Relaxed structures from a DFT study of gaseous MoCp2(OMe); name: bis(cyclopentadienyl)(methoxo)molybdenum

They can include metastable forms and fragments. An ion may have rearranged or come apart. Learned potentials proposed many of the starting structures.

The neutral form of MoCp2(OMe) (11 C, 13 H, 1 Mo and 1 O atoms, doublet), relaxed in ωB97X-D3(BJ):
26
pbc="F F F"
Mo -0.017 -0.089 0.262
C -0.27 2.073 0.854
C -1.053 1.876 -0.336
C -2.088 0.975 0.022
C -1.956 0.606 1.386
C -0.82 1.283 1.909
H 0.578 2.748 0.944
H -0.931 2.383 -1.29
H -2.821 0.557 -0.665
H -2.586 -0.104 1.92
H -0.463 1.237 2.937
C 1.88 -0.488 1.479
C 2.157 0.477 0.463
C 2.008 -0.142 -0.825
C 1.659 -1.493 -0.571
C 1.576 -1.716 0.828
H 1.932 -0.329 2.555
H 2.472 1.504 0.634
H 2.21 0.308 -1.795
H 1.403 -2.228 -1.332
H 1.287 -2.647 1.311
C -1.234 -1.353 -2.171
O -1.05 -1.405 -0.791
H -0.276 -1.396 -2.73
H -1.851 -2.212 -2.5
H -1.75 -0.426 -2.497

The cation of MoCp2(OMe) (11 C, 13 H, 1 Mo and 1 O atoms, charge +1, singlet), relaxed in ωB97X-D3(BJ):
26
pbc="F F F"
Mo -0.067 0.098 0.045
C -0.124 2.07 1.214
C -0.631 2.32 -0.098
C -1.852 1.601 -0.213
C -2.066 0.88 0.985
C -0.982 1.135 1.871
H 0.744 2.549 1.658
H -0.214 3.002 -0.838
H -2.473 1.545 -1.107
H -2.88 0.178 1.165
H -0.883 0.765 2.89
C 1.722 -0.748 1.194
C 2.097 0.502 0.607
C 2.028 0.392 -0.818
C 1.667 -0.951 -1.103
C 1.481 -1.644 0.12
H 1.705 -0.992 2.254
H 2.441 1.376 1.153
H 2.289 1.159 -1.545
H 1.499 -1.357 -2.101
H 1.146 -2.676 0.227
C -1.326 -2.293 -1.541
O -1.195 -1.084 -0.823
H -0.358 -2.807 -1.66
H -2.023 -2.951 -1.001
H -1.745 -2.07 -2.535

The anion of MoCp2(OMe) (11 C, 13 H, 1 Mo and 1 O atoms, charge -1, singlet), relaxed in ωB97X-D3(BJ):
26
pbc="F F F"
Mo 0.004 -0.051 0.242
C -0.333 2.075 0.762
C -1.254 1.798 -0.312
C -2.148 0.809 0.185
C -1.843 0.465 1.53
C -0.693 1.259 1.89
H 0.459 2.824 0.738
H -1.296 2.292 -1.282
H -2.896 0.296 -0.421
H -2.393 -0.221 2.171
H -0.219 1.275 2.871
C 1.807 -0.382 1.492
C 2.161 0.437 0.365
C 2.02 -0.352 -0.834
C 1.57 -1.633 -0.407
C 1.441 -1.691 1.008
H 1.86 -0.089 2.54
H 2.535 1.46 0.406
H 2.27 -0.05 -1.85
H 1.255 -2.43 -1.081
H 1.168 -2.559 1.605
C -1.093 -1.099 -2.34
O -1.055 -1.366 -0.99
H -0.084 -1.08 -2.821
H -1.688 -1.875 -2.88
H -1.556 -0.113 -2.588
